Relaxed structures from a DFT study of these cases:
- a 2-atom Al cluster on bare MgO(100)
- a single Al adatom on bare MgO(100)
- a 3-atom Al cluster on bare MgO(100)
- a 4-atom Al cluster on bare MgO(100)
- a 5-atom Al cluster on bare MgO(100)
- a 6-atom Al cluster on bare MgO(100)

They can include metastable forms and reference structures, such as a clean host or a free molecule. Learned potentials proposed many of the starting structures, and made any amorphous part.

A slab (Al5Mg48O48, net moment 1 μB), relaxed in r2SCAN+rVV10 with the first 32 atoms held:
101
Lattice="11.8655 0 0 0 11.8655 0 0 0 22.7" pbc="T T F"
O 1.465 1.476 2
O 4.431 1.476 2
O 7.398 1.476 2
O 10.364 1.476 2
Mg 2.948 2.96 2.04
Mg 5.915 2.96 2.04
Mg 8.881 2.96 2.04
Mg 11.847 2.96 2.04
O 1.465 4.443 2
O 4.431 4.443 2
O 7.398 4.443 2
O 10.364 4.443 2
Mg 2.948 5.926 2.04
Mg 5.915 5.926 2.04
Mg 8.881 5.926 2.04
Mg 11.847 5.926 2.04
O 1.465 7.409 2
O 4.431 7.409 2
O 7.398 7.409 2
O 10.364 7.409 2
Mg 2.948 8.892 2.04
Mg 5.915 8.892 2.04
Mg 8.881 8.892 2.04
Mg 11.847 8.892 2.04
O 1.465 10.376 2
O 4.431 10.376 2
O 7.398 10.376 2
O 10.364 10.376 2
Mg 2.948 11.859 2.04
Mg 5.915 11.859 2.04
Mg 8.881 11.859 2.04
Mg 11.847 11.859 2.04
O 11.858 0.003 4.133
Mg 1.458 1.482 4.116
Mg 4.421 1.497 4.109
Mg 7.411 1.489 4.109
Mg 10.371 1.479 4.132
O 5.918 2.95 4.134
O 2.943 2.952 4.135
O 8.875 2.953 4.13
O 11.858 2.953 4.134
Mg 1.456 4.448 4.12
Mg 10.366 4.446 4.121
Mg 4.432 4.457 4.111
Mg 7.406 4.451 4.117
O 2.942 5.927 4.105
O 5.917 5.929 4.103
O 8.887 5.925 4.107
O 11.845 5.924 4.109
Mg 1.459 7.404 4.114
Mg 4.427 7.405 4.116
Mg 7.406 7.407 4.12
Mg 10.364 7.407 4.118
O 2.954 8.898 4.124
O 5.915 8.907 4.14
O 8.876 8.896 4.129
O 11.843 8.885 4.106
Mg 1.448 10.363 4.115
Mg 4.427 10.354 4.098
Mg 7.416 10.358 4.118
Mg 10.364 10.37 4.129
O 2.955 11.862 4.138
O 5.915 11.857 4.131
O 8.864 11.86 4.146
Mg 5.913 11.863 6.131
O 4.426 1.49 6.21
O 10.372 1.49 6.196
Mg 8.915 3.002 6.248
Mg 2.952 3.072 6.241
Mg 5.928 3.077 6.249
O 1.454 4.456 6.21
O 4.436 4.479 6.186
O 7.413 4.46 6.2
O 10.363 4.459 6.226
Mg 2.942 5.938 6.202
Mg 5.919 5.931 6.2
Mg 8.884 5.928 6.206
Mg 11.845 5.931 6.208
O 1.454 7.397 6.22
O 4.415 7.396 6.198
O 7.404 7.388 6.199
O 10.374 7.397 6.223
Mg 2.899 8.836 6.241
Mg 11.844 8.88 6.206
O 1.45 10.348 6.178
O 10.37 10.359 6.208
Mg 2.888 11.781 6.196
Mg 8.979 0.003 6.269
O 1.497 1.47 6.34
O 7.379 1.476 6.293
Mg 11.805 2.998 6.258
Mg 5.908 8.777 6.261
Mg 8.924 8.841 6.273
O 4.437 10.378 6.257
O 7.398 10.371 6.276
Mg 11.812 11.818 6.278
Al 4.412 1.443 8.172
Al 7.122 1.302 8.304
Al 7.279 10.458 8.259
Al 4.56 10.562 8.268
Al 1.644 1.468 8.354

A slab (Al5Mg48O48, net moment 1 μB), relaxed in r2SCAN+rVV10 with the first 32 atoms held:
101
Lattice="11.8655 0 0 0 11.8655 0 0 0 22.7" pbc="T T F"
O 1.465 1.476 2
O 4.431 1.476 2
O 7.398 1.476 2
O 10.364 1.476 2
Mg 2.948 2.96 2.04
Mg 5.915 2.96 2.04
Mg 8.881 2.96 2.04
Mg 11.847 2.96 2.04
O 1.465 4.443 2
O 4.431 4.443 2
O 7.398 4.443 2
O 10.364 4.443 2
Mg 2.948 5.926 2.04
Mg 5.915 5.926 2.04
Mg 8.881 5.926 2.04
Mg 11.847 5.926 2.04
O 1.465 7.409 2
O 4.431 7.409 2
O 7.398 7.409 2
O 10.364 7.409 2
Mg 2.948 8.892 2.04
Mg 5.915 8.892 2.04
Mg 8.881 8.892 2.04
Mg 11.847 8.892 2.04
O 1.465 10.376 2
O 4.431 10.376 2
O 7.398 10.376 2
O 10.364 10.376 2
Mg 2.948 11.859 2.04
Mg 5.915 11.859 2.04
Mg 8.881 11.859 2.04
Mg 11.847 11.859 2.04
Mg 1.48 1.492 4.122
Mg 4.437 1.488 4.117
Mg 7.391 1.481 4.118
Mg 10.354 1.486 4.109
O 11.844 2.94 4.147
O 2.943 2.954 4.132
O 5.918 2.967 4.105
O 8.891 2.95 4.13
Mg 1.476 4.449 4.118
Mg 4.434 4.446 4.119
Mg 7.391 4.45 4.113
Mg 10.359 4.45 4.118
O 2.955 5.93 4.106
O 5.915 5.926 4.108
O 8.874 5.922 4.106
O 11.847 5.926 4.103
Mg 1.47 7.402 4.118
Mg 4.438 7.402 4.113
Mg 7.395 7.406 4.119
Mg 10.353 7.404 4.118
O 2.939 8.902 4.13
O 5.911 8.885 4.105
O 8.886 8.897 4.132
O 11.851 8.912 4.147
Mg 1.475 10.365 4.11
Mg 4.438 10.371 4.118
Mg 7.392 10.364 4.118
Mg 10.349 10.36 4.122
O 2.929 11.855 4.147
O 5.915 11.859 4.103
O 8.9 11.862 4.147
O 11.847 11.859 4.156
O 4.462 1.487 6.189
O 7.388 1.49 6.204
Mg 5.914 2.966 6.204
Mg 8.825 3.015 6.225
O 1.475 4.474 6.189
O 4.447 4.459 6.22
O 7.388 4.452 6.221
O 10.351 4.453 6.205
Mg 2.954 5.926 6.204
Mg 5.914 5.926 6.205
Mg 8.874 5.927 6.204
Mg 11.847 5.926 6.199
O 1.478 7.399 6.204
O 4.441 7.4 6.221
O 7.382 7.394 6.22
O 10.354 7.378 6.189
Mg 3.004 8.836 6.227
Mg 5.915 8.886 6.204
O 4.442 10.363 6.204
O 7.366 10.365 6.189
Mg 5.915 11.859 6.199
Mg 11.848 11.858 6.176
Mg 3.077 0.008 6.251
O 1.454 1.465 6.284
O 10.359 1.482 6.34
Mg 3.005 3.017 6.285
Mg 11.863 3.089 6.251
Mg 8.824 8.836 6.286
Mg 11.831 8.763 6.252
O 1.47 10.37 6.338
O 10.376 10.387 6.282
Mg 8.751 11.843 6.253
Al 10.476 1.36 8.257
Al 1.479 1.491 8.291
Al 10.351 10.364 8.293
Al 1.353 10.484 8.257
Al 11.856 11.864 9.931

A slab (Al5Mg48O48, net moment 1 μB), relaxed in PBEsol with the first 32 atoms held:
101
Lattice="11.8655 0 0 0 11.8655 0 0 0 22.7" pbc="T T F"
O 1.465 1.476 2
O 4.431 1.476 2
O 7.398 1.476 2
O 10.364 1.476 2
Mg 2.948 2.96 2.04
Mg 5.915 2.96 2.04
Mg 8.881 2.96 2.04
Mg 11.847 2.96 2.04
O 1.465 4.443 2
O 4.431 4.443 2
O 7.398 4.443 2
O 10.364 4.443 2
Mg 2.948 5.926 2.04
Mg 5.915 5.926 2.04
Mg 8.881 5.926 2.04
Mg 11.847 5.926 2.04
O 1.465 7.409 2
O 4.431 7.409 2
O 7.398 7.409 2
O 10.364 7.409 2
Mg 2.948 8.892 2.04
Mg 5.915 8.892 2.04
Mg 8.881 8.892 2.04
Mg 11.847 8.892 2.04
O 1.465 10.376 2
O 4.431 10.376 2
O 7.398 10.376 2
O 10.364 10.376 2
Mg 2.948 11.859 2.04
Mg 5.915 11.859 2.04
Mg 8.881 11.859 2.04
Mg 11.847 11.859 2.04
O 11.858 0.003 4.148
Mg 1.459 1.481 4.126
Mg 4.423 1.497 4.121
Mg 7.412 1.49 4.123
Mg 10.371 1.478 4.148
O 2.943 2.952 4.15
O 5.918 2.95 4.149
O 8.877 2.954 4.144
O 11.859 2.953 4.148
Mg 1.458 4.447 4.135
Mg 10.366 4.445 4.136
Mg 4.432 4.455 4.127
Mg 7.406 4.45 4.132
O 2.942 5.926 4.119
O 5.916 5.929 4.117
O 8.887 5.926 4.12
O 11.845 5.923 4.123
Mg 1.459 7.404 4.128
Mg 4.427 7.405 4.132
Mg 7.404 7.408 4.135
Mg 10.363 7.407 4.132
O 2.954 8.897 4.137
O 8.875 8.898 4.144
O 11.842 8.885 4.119
Mg 1.448 10.363 4.13
Mg 4.427 10.354 4.112
Mg 7.414 10.36 4.129
Mg 10.364 10.371 4.145
O 5.915 11.858 4.144
O 5.915 8.907 4.154
O 2.955 11.862 4.151
O 8.865 11.86 4.161
O 4.428 1.487 6.238
O 10.375 1.492 6.232
O 1.452 4.456 6.243
O 4.435 4.479 6.219
O 7.414 4.462 6.232
Mg 2.941 5.937 6.228
Mg 5.919 5.931 6.226
Mg 8.885 5.929 6.231
Mg 11.844 5.931 6.231
O 4.415 7.396 6.231
O 7.404 7.389 6.231
Mg 11.843 8.878 6.231
O 1.449 10.346 6.208
O 10.369 10.357 6.242
Mg 2.89 11.783 6.22
Mg 5.914 11.862 6.157
Mg 8.976 0.002 6.301
O 7.384 1.478 6.318
Mg 8.914 3.002 6.276
Mg 11.81 2.997 6.28
Mg 2.95 3.067 6.274
Mg 5.928 3.075 6.28
O 10.364 4.459 6.257
O 1.453 7.396 6.251
O 10.374 7.396 6.252
Mg 2.901 8.838 6.27
Mg 5.908 8.782 6.293
Mg 8.921 8.843 6.3
O 4.436 10.377 6.283
O 7.393 10.375 6.304
Mg 11.815 11.818 6.308
O 1.497 1.471 6.367
Al 4.418 1.452 8.217
Al 7.129 1.311 8.342
Al 7.276 10.457 8.309
Al 4.545 10.568 8.31
Al 1.647 1.427 8.4

A slab (Al5Mg48O48, net moment 1 μB), relaxed in rev-vdW-DF2 with the first 32 atoms held:
101
Lattice="11.8655 0 0 0 11.8655 0 0 0 22.7" pbc="T T F"
O 1.465 1.476 2
O 4.431 1.476 2
O 7.398 1.476 2
O 10.364 1.476 2
Mg 2.948 2.96 2.04
Mg 5.915 2.96 2.04
Mg 8.881 2.96 2.04
Mg 11.847 2.96 2.04
O 1.465 4.443 2
O 4.431 4.443 2
O 7.398 4.443 2
O 10.364 4.443 2
Mg 2.948 5.926 2.04
Mg 5.915 5.926 2.04
Mg 8.881 5.926 2.04
Mg 11.847 5.926 2.04
O 1.465 7.409 2
O 4.431 7.409 2
O 7.398 7.409 2
O 10.364 7.409 2
Mg 2.948 8.892 2.04
Mg 5.915 8.892 2.04
Mg 8.881 8.892 2.04
Mg 11.847 8.892 2.04
O 1.465 10.376 2
O 4.431 10.376 2
O 7.398 10.376 2
O 10.364 10.376 2
Mg 2.948 11.859 2.04
Mg 5.915 11.859 2.04
Mg 8.881 11.859 2.04
Mg 11.847 11.859 2.04
Mg 1.458 1.481 4.139
Mg 4.424 1.495 4.14
Mg 7.41 1.489 4.14
Mg 4.432 4.454 4.143
Mg 7.406 4.451 4.148
O 2.942 5.926 4.136
O 5.916 5.929 4.133
O 8.887 5.925 4.137
O 11.845 5.924 4.139
Mg 1.459 7.405 4.145
Mg 4.427 7.405 4.148
Mg 10.363 7.407 4.149
O 11.843 8.886 4.136
Mg 1.449 10.364 4.148
Mg 4.427 10.356 4.131
Mg 7.414 10.36 4.145
O 11.858 0.003 4.161
Mg 10.37 1.478 4.163
O 2.943 2.95 4.167
O 5.917 2.948 4.165
O 8.876 2.954 4.158
O 11.859 2.953 4.163
Mg 1.458 4.448 4.15
Mg 10.365 4.446 4.151
Mg 7.405 7.407 4.151
O 2.954 8.898 4.152
O 5.915 8.908 4.17
O 8.875 8.898 4.159
Mg 10.364 10.37 4.161
O 2.955 11.864 4.172
O 5.915 11.858 4.169
O 8.864 11.859 4.176
O 4.434 4.475 6.247
O 1.451 10.352 6.239
Mg 5.917 11.86 6.201
Mg 8.97 0.002 6.327
O 4.425 1.486 6.285
O 10.374 1.49 6.257
Mg 8.913 2.999 6.308
Mg 11.811 2.994 6.307
Mg 2.947 3.06 6.303
Mg 5.929 3.067 6.309
O 1.453 4.454 6.27
O 7.413 4.459 6.259
O 10.365 4.457 6.286
Mg 2.942 5.936 6.264
Mg 5.919 5.931 6.261
Mg 8.884 5.929 6.268
Mg 11.845 5.93 6.27
O 1.454 7.397 6.281
O 4.417 7.397 6.258
O 7.404 7.391 6.257
O 10.374 7.397 6.281
Mg 2.904 8.841 6.302
Mg 5.909 8.789 6.319
Mg 8.92 8.845 6.334
Mg 11.843 8.879 6.268
O 4.436 10.375 6.327
O 7.396 10.373 6.345
O 10.368 10.36 6.267
Mg 2.893 11.792 6.256
Mg 11.816 11.822 6.333
O 1.489 1.474 6.412
O 7.385 1.478 6.357
Al 4.416 1.452 8.289
Al 7.14 1.315 8.427
Al 7.294 10.44 8.389
Al 4.545 10.557 8.393
Al 1.627 1.446 8.491

A slab (Al5Mg48O48, net moment 1 μB), relaxed in PBEsol with the first 32 atoms held:
101
Lattice="11.8655 0 0 0 11.8655 0 0 0 22.7" pbc="T T F"
O 1.465 1.476 2
O 4.431 1.476 2
O 7.398 1.476 2
O 10.364 1.476 2
Mg 2.948 2.96 2.04
Mg 5.915 2.96 2.04
Mg 8.881 2.96 2.04
Mg 11.847 2.96 2.04
O 1.465 4.443 2
O 4.431 4.443 2
O 7.398 4.443 2
O 10.364 4.443 2
Mg 2.948 5.926 2.04
Mg 5.915 5.926 2.04
Mg 8.881 5.926 2.04
Mg 11.847 5.926 2.04
O 1.465 7.409 2
O 4.431 7.409 2
O 7.398 7.409 2
O 10.364 7.409 2
Mg 2.948 8.892 2.04
Mg 5.915 8.892 2.04
Mg 8.881 8.892 2.04
Mg 11.847 8.892 2.04
O 1.465 10.376 2
O 4.431 10.376 2
O 7.398 10.376 2
O 10.364 10.376 2
Mg 2.948 11.859 2.04
Mg 5.915 11.859 2.04
Mg 8.881 11.859 2.04
Mg 11.847 11.859 2.04
Mg 1.48 1.491 4.134
Mg 4.435 1.487 4.134
Mg 7.392 1.48 4.133
Mg 10.354 1.486 4.121
O 2.943 2.955 4.146
O 5.918 2.966 4.119
O 8.89 2.951 4.144
Mg 1.475 4.447 4.135
Mg 4.433 4.444 4.134
Mg 7.391 4.449 4.127
Mg 10.36 4.449 4.133
O 2.955 5.93 4.12
O 5.915 5.926 4.121
O 8.874 5.922 4.12
O 11.847 5.926 4.118
Mg 1.468 7.403 4.133
Mg 4.438 7.403 4.127
Mg 7.397 7.408 4.134
Mg 10.354 7.406 4.135
O 2.939 8.901 4.144
O 5.911 8.886 4.119
O 8.886 8.897 4.146
Mg 1.475 10.366 4.121
Mg 4.438 10.372 4.133
Mg 7.394 10.365 4.135
Mg 10.349 10.361 4.135
O 5.915 11.859 4.118
O 11.843 2.941 4.161
O 11.852 8.911 4.161
O 2.93 11.854 4.161
O 8.899 11.863 4.161
O 11.847 11.859 4.166
O 4.463 1.487 6.221
O 7.387 1.491 6.237
Mg 5.914 2.967 6.228
O 1.475 4.474 6.221
O 10.35 4.453 6.238
Mg 2.955 5.925 6.228
Mg 5.915 5.926 6.229
Mg 8.874 5.927 6.229
Mg 11.847 5.926 6.225
O 1.479 7.399 6.238
O 10.354 7.377 6.221
Mg 5.915 8.885 6.228
O 4.442 10.361 6.237
O 7.366 10.365 6.221
Mg 5.915 11.859 6.225
Mg 11.848 11.859 6.195
Mg 3.072 0.009 6.285
O 1.45 1.461 6.303
Mg 3.002 3.013 6.319
Mg 8.826 3.014 6.25
Mg 11.863 3.083 6.286
O 4.447 4.459 6.251
O 7.388 4.453 6.252
O 4.441 7.399 6.252
O 7.382 7.393 6.251
Mg 3.003 8.838 6.25
Mg 8.828 8.839 6.32
Mg 11.832 8.769 6.286
O 10.379 10.391 6.302
Mg 8.757 11.843 6.286
O 10.358 1.482 6.369
O 1.471 10.37 6.368
Al 10.482 1.356 8.3
Al 1.478 1.49 8.339
Al 10.353 10.365 8.34
Al 1.346 10.493 8.3
Al 11.852 11.863 9.998

A slab (Al5Mg48O48, net moment 1 μB), relaxed in rev-vdW-DF2 with the first 32 atoms held:
101
Lattice="11.8655 0 0 0 11.8655 0 0 0 22.7" pbc="T T F"
O 1.465 1.476 2
O 4.431 1.476 2
O 7.398 1.476 2
O 10.364 1.476 2
Mg 2.948 2.96 2.04
Mg 5.915 2.96 2.04
Mg 8.881 2.96 2.04
Mg 11.847 2.96 2.04
O 1.465 4.443 2
O 4.431 4.443 2
O 7.398 4.443 2
O 10.364 4.443 2
Mg 2.948 5.926 2.04
Mg 5.915 5.926 2.04
Mg 8.881 5.926 2.04
Mg 11.847 5.926 2.04
O 1.465 7.409 2
O 4.431 7.409 2
O 7.398 7.409 2
O 10.364 7.409 2
Mg 2.948 8.892 2.04
Mg 5.915 8.892 2.04
Mg 8.881 8.892 2.04
Mg 11.847 8.892 2.04
O 1.465 10.376 2
O 4.431 10.376 2
O 7.398 10.376 2
O 10.364 10.376 2
Mg 2.948 11.859 2.04
Mg 5.915 11.859 2.04
Mg 8.881 11.859 2.04
Mg 11.847 11.859 2.04
Mg 7.391 1.48 4.15
Mg 10.355 1.486 4.134
O 5.918 2.966 4.136
Mg 7.391 4.449 4.143
Mg 10.361 4.449 4.15
O 2.954 5.93 4.137
O 5.915 5.926 4.139
O 8.875 5.922 4.137
O 11.847 5.926 4.135
Mg 1.468 7.403 4.15
Mg 4.438 7.402 4.143
O 5.911 8.886 4.136
Mg 1.474 10.366 4.134
Mg 4.438 10.372 4.149
O 5.915 11.859 4.135
Mg 1.48 1.491 4.152
Mg 4.435 1.486 4.151
O 11.843 2.94 4.178
O 2.943 2.954 4.161
O 8.89 2.95 4.161
Mg 1.475 4.447 4.152
Mg 4.433 4.444 4.15
Mg 7.396 7.408 4.15
Mg 10.354 7.405 4.152
O 2.939 8.902 4.161
O 8.886 8.898 4.161
O 11.852 8.912 4.178
Mg 7.394 10.366 4.152
Mg 10.349 10.361 4.152
O 2.928 11.854 4.178
O 8.901 11.864 4.178
O 11.847 11.859 4.188
Mg 11.847 11.859 6.23
Mg 3.063 0.007 6.316
O 1.452 1.463 6.345
O 4.458 1.486 6.251
O 7.389 1.49 6.265
Mg 5.914 2.966 6.265
Mg 8.829 3.012 6.283
Mg 11.861 3.075 6.316
O 1.474 4.47 6.251
O 4.446 4.458 6.281
O 7.388 4.452 6.281
O 10.351 4.451 6.265
Mg 2.955 5.925 6.266
Mg 5.915 5.926 6.267
Mg 8.874 5.927 6.266
Mg 11.847 5.926 6.262
O 1.478 7.401 6.265
O 4.441 7.4 6.281
O 7.383 7.394 6.281
O 10.355 7.382 6.251
Mg 3 8.84 6.283
Mg 11.833 8.777 6.316
Mg 5.915 8.886 6.266
O 4.44 10.362 6.265
O 7.371 10.366 6.251
O 10.377 10.389 6.345
Mg 8.766 11.845 6.316
Mg 5.915 11.859 6.261
O 10.36 1.481 6.414
Mg 3 3.011 6.351
Mg 8.829 8.841 6.352
O 1.469 10.372 6.414
Al 10.471 1.369 8.373
Al 1.489 1.499 8.414
Al 10.341 10.353 8.414
Al 1.357 10.483 8.374
Al 11.848 11.861 10.094

A slab (Al6Mg48O48), relaxed in r2SCAN+rVV10 with the first 32 atoms held:
102
Lattice="11.8655 0 0 0 11.8655 0 0 0 22.7" pbc="T T F"
O 1.465 1.476 2
O 4.431 1.476 2
O 7.398 1.476 2
O 10.364 1.476 2
Mg 2.948 2.96 2.04
Mg 5.915 2.96 2.04
Mg 8.881 2.96 2.04
Mg 11.847 2.96 2.04
O 1.465 4.443 2
O 4.431 4.443 2
O 7.398 4.443 2
O 10.364 4.443 2
Mg 2.948 5.926 2.04
Mg 5.915 5.926 2.04
Mg 8.881 5.926 2.04
Mg 11.847 5.926 2.04
O 1.465 7.409 2
O 4.431 7.409 2
O 7.398 7.409 2
O 10.364 7.409 2
Mg 2.948 8.892 2.04
Mg 5.915 8.892 2.04
Mg 8.881 8.892 2.04
Mg 11.847 8.892 2.04
O 1.465 10.376 2
O 4.431 10.376 2
O 7.398 10.376 2
O 10.364 10.376 2
Mg 2.948 11.859 2.04
Mg 5.915 11.859 2.04
Mg 8.881 11.859 2.04
Mg 11.847 11.859 2.04
Mg 1.474 1.483 4.117
Mg 4.425 1.486 4.118
Mg 7.379 1.504 4.124
Mg 10.378 1.497 4.113
O 11.843 2.95 4.127
O 2.944 2.962 4.104
O 5.916 2.955 4.127
Mg 1.47 4.449 4.112
Mg 4.428 4.449 4.113
Mg 7.394 4.447 4.124
Mg 10.364 4.449 4.123
O 2.945 5.928 4.104
O 5.91 5.93 4.111
O 8.881 5.931 4.113
O 11.854 5.929 4.105
Mg 1.472 7.401 4.112
Mg 4.428 7.398 4.115
Mg 7.391 7.394 4.124
Mg 10.369 7.399 4.121
O 2.951 8.886 4.106
O 5.924 8.902 4.131
O 8.878 8.913 4.146
O 11.842 8.898 4.128
Mg 1.474 10.367 4.115
Mg 4.425 10.369 4.116
Mg 7.386 10.363 4.106
Mg 10.378 10.359 4.112
O 2.949 11.857 4.108
O 5.933 11.852 4.148
O 8.882 11.86 4.148
O 11.828 11.857 4.147
O 8.884 2.938 4.158
Mg 8.879 0.026 6.131
O 1.481 1.489 6.207
O 4.404 1.48 6.201
Mg 0.034 3.016 6.225
Mg 2.946 2.968 6.203
O 1.474 4.452 6.219
O 4.402 4.457 6.187
O 7.388 4.472 6.19
O 10.396 4.467 6.185
Mg 2.948 5.922 6.202
Mg 5.897 5.924 6.242
Mg 8.889 5.932 6.235
Mg 11.855 5.925 6.203
O 1.478 7.395 6.217
O 4.419 7.403 6.222
O 7.382 7.405 6.212
O 10.377 7.4 6.208
Mg 0.041 8.833 6.233
Mg 5.864 8.837 6.218
Mg 2.95 8.882 6.202
O 1.489 10.36 6.195
O 4.422 10.357 6.208
Mg 0.114 11.851 6.247
Mg 2.951 11.859 6.202
O 7.352 1.469 6.291
O 10.401 1.463 6.33
Mg 5.834 3.012 6.26
Mg 8.903 3.101 6.345
Mg 8.877 8.777 6.251
O 7.408 10.37 6.338
O 10.36 10.352 6.294
Mg 5.794 11.857 6.253
Al 10.287 10.469 8.243
Al 10.235 1.234 8.271
Al 7.44 1.414 8.27
Al 7.627 10.669 8.264
Al 7.161 4.032 8.785
Al 9.112 2.893 9.788

A slab (Al6Mg48O48), relaxed in r2SCAN+rVV10 with the first 32 atoms held:
102
Lattice="11.8655 0 0 0 11.8655 0 0 0 22.7" pbc="T T F"
O 1.465 1.476 2
O 4.431 1.476 2
O 7.398 1.476 2
O 10.364 1.476 2
Mg 2.948 2.96 2.04
Mg 5.915 2.96 2.04
Mg 8.881 2.96 2.04
Mg 11.847 2.96 2.04
O 1.465 4.443 2
O 4.431 4.443 2
O 7.398 4.443 2
O 10.364 4.443 2
Mg 2.948 5.926 2.04
Mg 5.915 5.926 2.04
Mg 8.881 5.926 2.04
Mg 11.847 5.926 2.04
O 1.465 7.409 2
O 4.431 7.409 2
O 7.398 7.409 2
O 10.364 7.409 2
Mg 2.948 8.892 2.04
Mg 5.915 8.892 2.04
Mg 8.881 8.892 2.04
Mg 11.847 8.892 2.04
O 1.465 10.376 2
O 4.431 10.376 2
O 7.398 10.376 2
O 10.364 10.376 2
Mg 2.948 11.859 2.04
Mg 5.915 11.859 2.04
Mg 8.881 11.859 2.04
Mg 11.847 11.859 2.04
O 8.893 -0.001 4.129
Mg 1.472 1.475 4.134
Mg 4.445 1.471 4.111
Mg 7.393 1.48 4.123
Mg 10.352 1.471 4.112
O 8.892 2.948 4.125
O 5.916 2.962 4.107
Mg 1.473 4.447 4.101
Mg 4.444 4.444 4.116
Mg 7.388 4.445 4.116
Mg 10.344 4.459 4.108
O 2.935 5.915 4.125
O 5.914 5.935 4.101
O 8.872 5.936 4.098
O 11.863 5.912 4.136
Mg 1.463 7.407 4.122
Mg 4.441 7.415 4.109
Mg 7.395 7.411 4.111
Mg 10.356 7.413 4.114
O 2.952 8.886 4.107
O 5.915 8.891 4.106
O 8.878 8.895 4.106
O 11.847 8.891 4.109
Mg 1.474 10.367 4.117
Mg 4.44 10.37 4.114
Mg 7.393 10.37 4.11
Mg 10.358 10.368 4.12
O 5.922 11.848 4.101
O 2.936 11.864 4.129
O 11.847 0.015 4.158
O 2.923 2.965 4.154
O 11.86 2.953 4.173
O 10.324 4.477 6.132
O 4.461 1.44 6.155
O 7.399 1.475 6.206
Mg 8.805 3.016 6.244
Mg 11.746 3.04 6.225
O 4.449 4.476 6.167
O 7.381 4.46 6.214
Mg 5.924 5.929 6.199
Mg 8.86 5.939 6.196
Mg 3.015 5.985 6.194
O 1.467 7.4 6.22
O 4.443 7.423 6.217
O 7.395 7.413 6.22
O 10.347 7.428 6.215
Mg 2.955 8.888 6.199
Mg 5.918 8.89 6.197
Mg 8.873 8.885 6.198
Mg 11.847 8.875 6.201
O 1.485 10.348 6.2
O 4.446 10.358 6.218
O 7.388 10.363 6.217
O 10.351 10.356 6.205
Mg 3.018 11.803 6.225
Mg 8.818 11.812 6.215
Mg 5.922 11.858 6.201
O 1.476 1.482 6.347
O 10.333 1.466 6.349
Mg 3.108 2.941 6.271
Mg 5.921 2.958 6.25
Mg 11.774 5.992 6.258
Mg 11.857 11.721 6.253
O 1.492 4.463 6.412
Al 1.324 1.487 8.275
Al 10.545 1.452 8.27
Al 1.432 4.286 8.275
Al 3.595 2.702 9.275
Al 11.06 3.691 9.336
Al 1.418 2.902 10.516

A slab (Al6Mg48O48), relaxed in r2SCAN+rVV10 with the first 32 atoms held:
102
Lattice="11.8655 0 0 0 11.8655 0 0 0 22.7" pbc="T T F"
O 1.465 1.476 2
O 4.431 1.476 2
O 7.398 1.476 2
O 10.364 1.476 2
Mg 2.948 2.96 2.04
Mg 5.915 2.96 2.04
Mg 8.881 2.96 2.04
Mg 11.847 2.96 2.04
O 1.465 4.443 2
O 4.431 4.443 2
O 7.398 4.443 2
O 10.364 4.443 2
Mg 2.948 5.926 2.04
Mg 5.915 5.926 2.04
Mg 8.881 5.926 2.04
Mg 11.847 5.926 2.04
O 1.465 7.409 2
O 4.431 7.409 2
O 7.398 7.409 2
O 10.364 7.409 2
Mg 2.948 8.892 2.04
Mg 5.915 8.892 2.04
Mg 8.881 8.892 2.04
Mg 11.847 8.892 2.04
O 1.465 10.376 2
O 4.431 10.376 2
O 7.398 10.376 2
O 10.364 10.376 2
Mg 2.948 11.859 2.04
Mg 5.915 11.859 2.04
Mg 8.881 11.859 2.04
Mg 11.847 11.859 2.04
Mg 1.465 1.506 4.097
Mg 4.448 1.493 4.115
Mg 7.398 1.484 4.136
Mg 10.348 1.492 4.114
O 2.95 2.95 4.135
O 11.846 2.949 4.135
O 5.91 2.954 4.129
O 8.886 2.954 4.129
Mg 7.398 4.445 4.121
Mg 10.354 4.45 4.116
Mg 1.465 4.454 4.114
Mg 4.442 4.45 4.116
O 2.95 5.926 4.1
O 5.922 5.926 4.102
O 8.874 5.926 4.103
O 11.845 5.926 4.1
Mg 1.465 7.398 4.114
Mg 4.442 7.402 4.116
Mg 7.398 7.407 4.121
Mg 10.354 7.402 4.116
O 2.95 8.903 4.135
O 5.909 8.898 4.129
O 8.886 8.898 4.129
O 11.845 8.903 4.135
Mg 1.465 10.346 4.097
Mg 4.447 10.36 4.114
Mg 7.397 10.368 4.136
Mg 10.348 10.36 4.115
O 2.944 11.859 4.128
O 5.899 11.859 4.145
O 8.897 11.858 4.145
O 11.851 11.858 4.128
Mg 2.961 11.859 6.133
Mg 11.835 11.859 6.133
O 1.465 1.48 6.223
O 7.397 1.492 6.209
O 1.465 4.471 6.192
O 4.445 4.467 6.19
O 7.397 4.46 6.222
O 10.35 4.467 6.191
Mg 2.957 5.926 6.2
Mg 5.918 5.926 6.206
Mg 8.878 5.926 6.206
Mg 11.839 5.926 6.2
O 1.465 7.381 6.192
O 4.446 7.385 6.191
O 7.398 7.392 6.222
O 10.35 7.386 6.19
O 1.465 10.372 6.223
O 7.398 10.36 6.209
O 4.415 1.476 6.276
O 10.381 1.474 6.272
Mg 5.945 3.009 6.269
Mg 8.85 3.008 6.271
Mg 2.968 3.083 6.259
Mg 11.828 3.083 6.26
Mg 2.968 8.77 6.26
Mg 5.946 8.844 6.27
Mg 8.85 8.843 6.269
Mg 11.828 8.769 6.26
O 4.415 10.377 6.272
O 10.381 10.376 6.277
Mg 5.988 11.859 6.277
Mg 8.808 11.859 6.277
Al 1.463 1.422 8.181
Al 1.467 10.429 8.181
Al 4.197 1.372 8.303
Al 10.595 1.375 8.3
Al 4.2 10.479 8.301
Al 10.599 10.482 8.303
